Relaxed structures from a DFT study of the perfect screw dislocation in C (Fd-3m)

They can include metastable forms and reference structures, such as a clean host or a free molecule. Learned potentials proposed many of the starting structures, and made any amorphous part.

A clean dipole's atoms and cell (C576), relaxed in r2SCAN:
576
Lattice="13.3236 -12.3635 1.6176 13.0274 12.3635 -1.1729 0 0 10.0687" pbc="T T T"
C 7.821 5.888 -0.412
C 9.283 6.4 -0.258
C 10.75 3.835 -0.172
C 16.585 4.398 -0.168
C 16.579 5.939 -0.173
C 18.038 6.451 -0.236
C 9.286 7.939 -0.192
C 15.127 3.879 -0.111
C 12.206 4.365 -0.127
C 12.201 5.908 -0.136
C 13.655 6.437 -0.116
C 13.643 7.98 -0.079
C 10.731 8.469 -0.099
C 15.094 8.507 -0.079
C 10.71 10.017 0.008
C 15.069 10.053 0
C 12.148 10.548 0.048
C 1.256 -0.25 0.065
C 2.694 0.28 0.105
C 9.38 0.209 0.162
C 2.673 1.828 0.213
C 4.118 2.358 0.305
C 8.04 -0.385 0.383
C 6.945 0.383 0.35
C 4.121 3.898 0.371
C 5.584 4.409 0.525
C 7.942 -1.849 0.62
C 23.242 -0.286 0.558
C 24.687 0.245 0.558
C 7.046 1.844 0.585
C 20.263 0.238 0.816
C 21.725 2.298 0.765
C 21.717 3.846 0.795
C 7.082 6.406 0.785
C 6.462 -3.853 0.878
C 6.464 -2.304 0.914
C 20.265 1.787 0.853
C 8.529 2.296 0.933
C 8.547 3.832 0.905
C 5.003 -4.364 0.966
C 10.012 4.347 1.032
C 18.781 4.385 0.973
C 10.015 5.888 1.035
C 18.776 5.93 0.978
C 19.682 -3.91 1.146
C 18.786 -0.217 1.111
C 17.32 2.35 1.108
C 17.318 3.885 1.069
C 14.395 4.387 1.147
C 14.388 5.929 1.137
C 11.47 6.416 1.11
C 15.844 6.452 1.112
C 15.833 7.996 1.146
C 3.486 -1.78 1.173
C 11.507 1.78 1.231
C 15.865 1.831 1.21
C 12.952 2.317 1.224
C 12.94 3.859 1.157
C 11.462 7.96 1.157
C 12.909 8.49 1.196
C 18.688 -1.681 1.348
C 3.428 -0.231 1.335
C 15.873 0.291 1.317
C 12.885 10.036 1.278
C 14.328 10.566 1.297
C 19.783 -2.449 1.381
C 14.436 -0.244 1.401
C 11.549 0.235 1.405
C 0.519 0.261 1.352
C 4.852 0.303 1.408
C 10.129 -0.304 1.475
C 13.019 -2.33 1.611
C 17.347 -2.275 1.569
C 21.123 -1.856 1.627
C 14.45 -1.792 1.55
C 4.849 1.848 1.576
C 13.042 -3.874 1.735
C 10.128 -1.848 1.664
C 11.633 -10.573 1.81
C 13.084 -10.046 1.81
C 13.073 -8.503 1.847
C 11.601 -5.945 1.842
C 11.593 -4.405 1.784
C 15.968 -4.358 1.829
C 8.681 -2.379 1.833
C 25.428 -0.268 1.778
C 6.301 2.375 1.777
C 6.322 3.892 1.845
C 10.149 -8.005 1.904
C 14.527 -7.974 1.867
C 10.143 -6.465 1.899
C 14.522 -6.431 1.858
C 15.978 -5.901 1.903
C 8.675 -3.902 1.908
C 17.416 -3.817 1.885
C 21.04 -0.306 1.923
C 22.489 0.229 1.886
C 22.467 1.779 1.968
C 7.208 -5.929 2.062
C 7.206 -4.385 2.065
C 7.803 4.36 2.078
C 20.979 4.368 2.097
C 7.821 5.888 2.105
C 18.925 -6.427 2.171
C 19.522 2.319 2.183
C 19.52 3.863 2.186
C 4.261 -3.845 2.28
C 5.688 -1.76 2.325
C 18.053 1.836 2.34
C 10.75 3.835 2.345
C 16.585 4.398 2.35
C 16.579 5.939 2.345
C 9.283 6.4 2.26
C 18.038 6.451 2.281
C 9.286 7.939 2.326
C 4.239 -2.296 2.363
C 18.047 0.313 2.415
C 9.312 1.751 2.364
C 10.76 2.292 2.419
C 15.127 3.879 2.406
C 12.206 4.365 2.39
C 12.201 5.908 2.382
C 13.655 6.437 2.401
C 13.643 7.98 2.438
C 10.731 8.469 2.418
C 15.094 8.507 2.438
C 20.427 -4.441 2.471
C 13.686 1.808 2.513
C 15.134 2.339 2.464
C 10.71 10.017 2.526
C 15.069 10.053 2.517
C 1.256 -0.25 2.583
C 5.605 -0.21 2.621
C 16.6 -0.218 2.584
C 2.694 0.28 2.622
C 13.709 0.264 2.637
C 12.148 10.548 2.565
C 21.879 -3.914 2.672
C 12.277 -0.274 2.698
C 9.38 0.209 2.679
C 2.673 1.828 2.73
C 21.875 -2.369 2.84
C 15.179 -2.301 2.844
C 12.292 -1.822 2.847
C 16.599 -1.762 2.773
C 4.118 2.358 2.822
C 10.855 -2.357 2.931
C 23.299 -1.835 2.914
C 8.04 -0.385 2.9
C 6.945 0.383 2.868
C 4.121 3.898 2.888
C 13.776 -4.383 3.024
C 10.863 -3.897 3.038
C 15.221 -3.846 3.017
C 5.584 4.409 3.042
C 13.818 -10.556 3.052
C 10.895 -10.062 3.102
C 15.265 -10.026 3.092
C 10.883 -8.518 3.136
C 15.258 -8.482 3.138
C 12.34 -7.995 3.111
C 12.333 -6.453 3.102
C 13.788 -5.925 3.092
C 9.407 -4.416 3.14
C 7.942 -1.849 3.137
C 23.242 -0.286 3.075
C 24.687 0.245 3.075
C 7.046 1.844 3.102
C 16.713 -7.954 3.213
C 16.716 -6.413 3.216
C 9.41 -5.951 3.179
C 7.947 -6.451 3.275
C 18.18 -5.898 3.343
C 18.199 -4.362 3.315
C 20.263 0.238 3.334
C 21.725 2.298 3.282
C 21.717 3.846 3.312
C 7.082 6.406 3.303
C 6.462 -3.853 3.395
C 6.464 -2.304 3.432
C 20.265 1.787 3.37
C 8.547 3.832 3.423
C 5.003 -4.364 3.483
C 8.529 2.296 3.451
C 10.012 4.347 3.55
C 18.781 4.385 3.49
C 18.776 5.93 3.496
C 18.786 -0.217 3.628
C 17.32 2.35 3.625
C 17.318 3.885 3.586
C 10.015 5.888 3.552
C 11.47 6.416 3.627
C 15.844 6.452 3.629
C 19.682 -3.91 3.663
C 3.486 -1.78 3.691
C 11.507 1.78 3.748
C 15.865 1.831 3.727
C 12.952 2.317 3.741
C 12.94 3.859 3.674
C 14.395 4.387 3.664
C 14.388 5.929 3.654
C 11.462 7.96 3.674
C 15.833 7.996 3.663
C 12.909 8.49 3.713
C 15.873 0.291 3.834
C 12.885 10.036 3.796
C 14.328 10.566 3.814
C 19.783 -2.449 3.898
C 18.688 -1.681 3.865
C 3.428 -0.231 3.852
C 14.436 -0.244 3.918
C 11.549 0.235 3.922
C 0.52 0.261 3.869
C 4.852 0.303 3.925
C 10.129 -0.304 3.992
C 13.019 -2.33 4.129
C 17.347 -2.275 4.087
C 21.123 -1.856 4.144
C 14.45 -1.792 4.067
C 4.849 1.848 4.094
C 10.128 -1.848 4.181
C 11.633 -10.573 4.327
C 13.084 -10.046 4.327
C 11.593 -4.405 4.301
C 15.968 -4.358 4.346
C 13.042 -3.874 4.252
C 25.428 -0.268 4.295
C 6.301 2.375 4.294
C 13.073 -8.503 4.364
C 10.149 -8.005 4.421
C 14.527 -7.974 4.384
C 10.143 -6.465 4.416
C 14.522 -6.431 4.375
C 11.601 -5.945 4.359
C 15.978 -5.901 4.42
C 8.675 -3.902 4.426
C 17.416 -3.817 4.402
C 8.681 -2.379 4.35
C 21.04 -0.306 4.44
C 22.489 0.229 4.403
C 6.322 3.892 4.362
C 22.467 1.779 4.485
C 7.208 -5.929 4.579
C 7.206 -4.385 4.582
C 7.803 4.36 4.595
C 20.979 4.368 4.614
C 7.821 5.888 4.623
C 18.925 -6.427 4.688
C 19.522 2.319 4.7
C 19.52 3.863 4.703
C 4.261 -3.845 4.798
C 5.688 -1.76 4.842
C 9.283 6.4 4.777
C 18.038 6.451 4.798
C 9.286 7.939 4.843
C 4.239 -2.296 4.88
C 18.047 0.313 4.932
C 9.312 1.751 4.881
C 18.053 1.836 4.857
C 10.76 2.292 4.936
C 10.75 3.835 4.862
C 15.127 3.879 4.924
C 12.206 4.365 4.907
C 16.585 4.398 4.867
C 12.201 5.908 4.899
C 16.579 5.939 4.862
C 13.655 6.437 4.919
C 10.731 8.469 4.935
C 20.427 -4.441 4.989
C 13.686 1.808 5.03
C 15.134 2.339 4.981
C 13.643 7.98 4.955
C 15.094 8.507 4.955
C 10.71 10.017 5.043
C 15.069 10.053 5.034
C 1.256 -0.25 5.1
C 5.605 -0.21 5.138
C 16.6 -0.218 5.101
C 2.694 0.28 5.139
C 12.148 10.548 5.082
C 21.879 -3.914 5.189
C 12.277 -0.274 5.215
C 9.38 0.209 5.196
C 13.709 0.264 5.154
C 2.673 1.828 5.247
C 16.599 -1.762 5.291
C 4.118 2.358 5.339
C 10.855 -2.357 5.448
C 21.875 -2.369 5.357
C 15.179 -2.301 5.361
C 12.292 -1.822 5.364
C 23.299 -1.835 5.431
C 8.04 -0.385 5.418
C 6.945 0.383 5.385
C 4.121 3.898 5.405
C 13.776 -4.383 5.541
C 15.221 -3.846 5.535
C 13.818 -10.556 5.57
C 10.895 -10.062 5.62
C 15.265 -10.026 5.609
C 12.34 -7.995 5.629
C 12.333 -6.453 5.619
C 13.788 -5.925 5.609
C 10.863 -3.897 5.555
C 23.242 -0.286 5.592
C 24.687 0.245 5.592
C 7.046 1.844 5.619
C 5.584 4.409 5.559
C 10.883 -8.518 5.654
C 15.258 -8.482 5.656
C 16.713 -7.954 5.73
C 16.716 -6.413 5.733
C 9.41 -5.951 5.697
C 9.407 -4.416 5.657
C 7.942 -1.849 5.654
C 7.947 -6.451 5.792
C 18.199 -4.362 5.832
C 21.725 2.298 5.799
C 21.717 3.846 5.829
C 7.082 6.406 5.82
C 18.18 -5.898 5.86
C 6.462 -3.853 5.913
C 6.464 -2.304 5.949
C 20.263 0.238 5.851
C 20.265 1.787 5.887
C 8.547 3.832 5.94
C 5.003 -4.364 6.001
C 8.529 2.296 5.968
C 18.781 4.385 6.007
C 18.776 5.93 6.013
C 18.786 -0.217 6.145
C 17.32 2.35 6.142
C 17.318 3.885 6.103
C 10.012 4.347 6.067
C 10.015 5.888 6.069
C 11.47 6.416 6.144
C 15.844 6.452 6.146
C 19.682 -3.91 6.181
C 3.486 -1.78 6.208
C 15.865 1.831 6.244
C 12.94 3.859 6.191
C 14.395 4.387 6.181
C 14.388 5.929 6.171
C 11.462 7.96 6.191
C 15.833 7.996 6.18
C 12.909 8.49 6.23
C 11.507 1.78 6.265
C 12.952 2.317 6.259
C 12.885 10.036 6.313
C 14.328 10.566 6.332
C 19.783 -2.449 6.415
C 18.688 -1.681 6.382
C 3.428 -0.231 6.369
C 14.436 -0.244 6.436
C 11.549 0.235 6.439
C 0.519 0.261 6.386
C 4.852 0.303 6.442
C 15.873 0.291 6.352
C 10.129 -0.304 6.509
C 13.019 -2.33 6.646
C 17.347 -2.275 6.604
C 14.45 -1.792 6.585
C 4.849 1.848 6.611
C 21.123 -1.856 6.661
C 10.128 -1.848 6.698
C 11.633 -10.573 6.844
C 13.084 -10.046 6.844
C 11.593 -4.405 6.819
C 13.042 -3.874 6.769
C 25.428 -0.268 6.812
C 6.301 2.375 6.811
C 13.073 -8.503 6.881
C 10.149 -8.005 6.938
C 14.527 -7.974 6.901
C 10.143 -6.465 6.933
C 14.522 -6.431 6.892
C 11.601 -5.945 6.876
C 15.978 -5.901 6.937
C 15.968 -4.358 6.864
C 8.675 -3.902 6.943
C 17.416 -3.817 6.919
C 8.681 -2.379 6.867
C 22.489 0.229 6.92
C 6.322 3.892 6.879
C 21.04 -0.306 6.958
C 22.467 1.779 7.002
C 7.208 -5.929 7.097
C 7.206 -4.385 7.1
C 7.803 4.36 7.112
C 20.979 4.368 7.131
C 7.821 5.888 7.14
C 18.925 -6.427 7.205
C 19.522 2.319 7.217
C 19.52 3.863 7.22
C 4.261 -3.845 7.315
C 9.283 6.4 7.294
C 18.038 6.451 7.315
C 4.239 -2.296 7.397
C 5.688 -1.76 7.359
C 18.047 0.313 7.45
C 9.312 1.751 7.398
C 18.053 1.836 7.374
C 10.75 3.835 7.38
C 15.127 3.879 7.441
C 12.206 4.365 7.424
C 16.585 4.398 7.384
C 12.201 5.908 7.416
C 16.579 5.939 7.379
C 13.655 6.437 7.436
C 9.286 7.939 7.36
C 20.427 -4.441 7.506
C 13.686 1.808 7.547
C 10.76 2.292 7.453
C 15.134 2.339 7.498
C 13.643 7.98 7.472
C 10.731 8.469 7.452
C 15.094 8.507 7.472
C 1.256 -0.25 7.617
C 16.6 -0.218 7.618
C 10.71 10.017 7.56
C 15.069 10.053 7.552
C 12.148 10.548 7.599
C 21.879 -3.914 7.706
C 12.277 -0.274 7.732
C 5.605 -0.21 7.656
C 9.38 0.209 7.713
C 2.694 0.28 7.656
C 13.709 0.264 7.671
C 16.599 -1.762 7.808
C 2.673 1.828 7.764
C 21.875 -2.369 7.875
C 15.179 -2.301 7.878
C 12.292 -1.822 7.881
C 23.299 -1.835 7.948
C 8.04 -0.385 7.935
C 6.945 0.383 7.902
C 4.118 2.358 7.856
C 4.121 3.898 7.923
C 10.855 -2.357 7.965
C 13.818 -10.556 8.087
C 10.895 -10.062 8.137
C 15.265 -10.026 8.126
C 12.34 -7.995 8.146
C 12.333 -6.453 8.136
C 13.788 -5.925 8.126
C 13.776 -4.383 8.058
C 10.863 -3.897 8.073
C 15.221 -3.846 8.052
C 23.242 -0.286 8.109
C 24.687 0.245 8.11
C 7.046 1.844 8.136
C 5.584 4.409 8.077
C 10.883 -8.518 8.171
C 15.258 -8.482 8.173
C 16.713 -7.954 8.248
C 9.41 -5.951 8.214
C 9.407 -4.416 8.174
C 7.942 -1.849 8.172
C 7.947 -6.451 8.31
C 16.716 -6.413 8.25
C 18.199 -4.362 8.349
C 21.725 2.298 8.316
C 21.717 3.846 8.346
C 7.082 6.406 8.337
C 18.18 -5.898 8.377
C 6.462 -3.853 8.43
C 20.263 0.238 8.368
C 20.265 1.787 8.404
C 5.003 -4.364 8.518
C 6.464 -2.304 8.466
C 8.529 2.296 8.485
C 8.547 3.832 8.457
C 18.781 4.385 8.524
C 18.776 5.93 8.53
C 17.318 3.885 8.62
C 10.012 4.347 8.584
C 10.015 5.888 8.587
C 19.682 -3.91 8.698
C 3.486 -1.78 8.725
C 18.786 -0.217 8.662
C 17.32 2.35 8.66
C 12.94 3.859 8.708
C 14.395 4.387 8.698
C 14.388 5.929 8.688
C 11.47 6.416 8.661
C 15.844 6.452 8.663
C 11.462 7.96 8.708
C 15.833 7.996 8.697
C 12.909 8.49 8.747
C 11.507 1.78 8.782
C 15.865 1.831 8.761
C 12.952 2.317 8.776
C 12.885 10.036 8.83
C 14.328 10.566 8.849
C 19.783 -2.449 8.932
C 18.688 -1.681 8.899
C 3.428 -0.231 8.886
C 0.519 0.261 8.904
C 15.873 0.291 8.869
C 10.129 -0.304 9.026
C 14.436 -0.244 8.953
C 11.549 0.235 8.956
C 4.852 0.303 8.959
C 17.347 -2.275 9.121
C 14.45 -1.792 9.102
C 4.849 1.848 9.128
C 13.019 -2.33 9.163
C 21.123 -1.856 9.178
C 10.128 -1.848 9.216
C 11.593 -4.405 9.336
C 13.042 -3.874 9.287
C 25.428 -0.268 9.33
C 6.301 2.375 9.328
C 11.633 -10.573 9.362
C 13.084 -10.046 9.362
C 13.073 -8.503 9.398
C 14.527 -7.974 9.418
C 14.522 -6.431 9.41
C 11.601 -5.945 9.393
C 15.968 -4.358 9.381
C 17.416 -3.817 9.436
C 8.681 -2.379 9.384
C 22.489 0.229 9.437
C 6.322 3.892 9.397
C 10.149 -8.005 9.455
C 10.143 -6.465 9.45
C 15.978 -5.901 9.454
C 8.675 -3.902 9.46
C 21.04 -0.306 9.475
C 22.467 1.779 9.519
C 7.208 -5.929 9.614
C 7.206 -4.385 9.617
C 7.803 4.36 9.629
C 20.979 4.368 9.648
C 18.925 -6.427 9.722
C 19.522 2.319 9.734
C 19.52 3.863 9.737
C 4.261 -3.845 9.832
C 4.239 -2.296 9.914
C 5.688 -1.76 9.876
C 9.312 1.751 9.915
C 18.053 1.836 9.891
C 20.427 -4.441 10.023
C 18.047 0.313 9.967
C 10.76 2.292 9.97
C 15.134 2.339 10.015
C 16.6 -0.218 10.136
C 13.686 1.808 10.065
C 21.879 -3.914 10.223
C 12.277 -0.274 10.249
C 5.605 -0.21 10.173
C 13.709 0.264 10.188
C 16.599 -1.762 10.325
C 21.875 -2.369 10.392
C 15.179 -2.301 10.395
C 12.292 -1.822 10.398
C 10.855 -2.357 10.482
C 23.299 -1.835 10.465
C 13.818 -10.556 10.604
C 15.265 -10.026 10.643
C 13.788 -5.925 10.643
C 13.776 -4.383 10.575
C 10.863 -3.897 10.59
C 15.221 -3.846 10.569
C 10.895 -10.062 10.654
C 10.883 -8.518 10.688
C 15.258 -8.482 10.69
C 12.34 -7.995 10.663
C 12.333 -6.453 10.653
C 9.41 -5.951 10.731
C 9.407 -4.416 10.692
C 16.713 -7.954 10.765
C 7.947 -6.451 10.827
C 16.716 -6.413 10.767
C 18.18 -5.898 10.894
C 18.199 -4.362 10.866
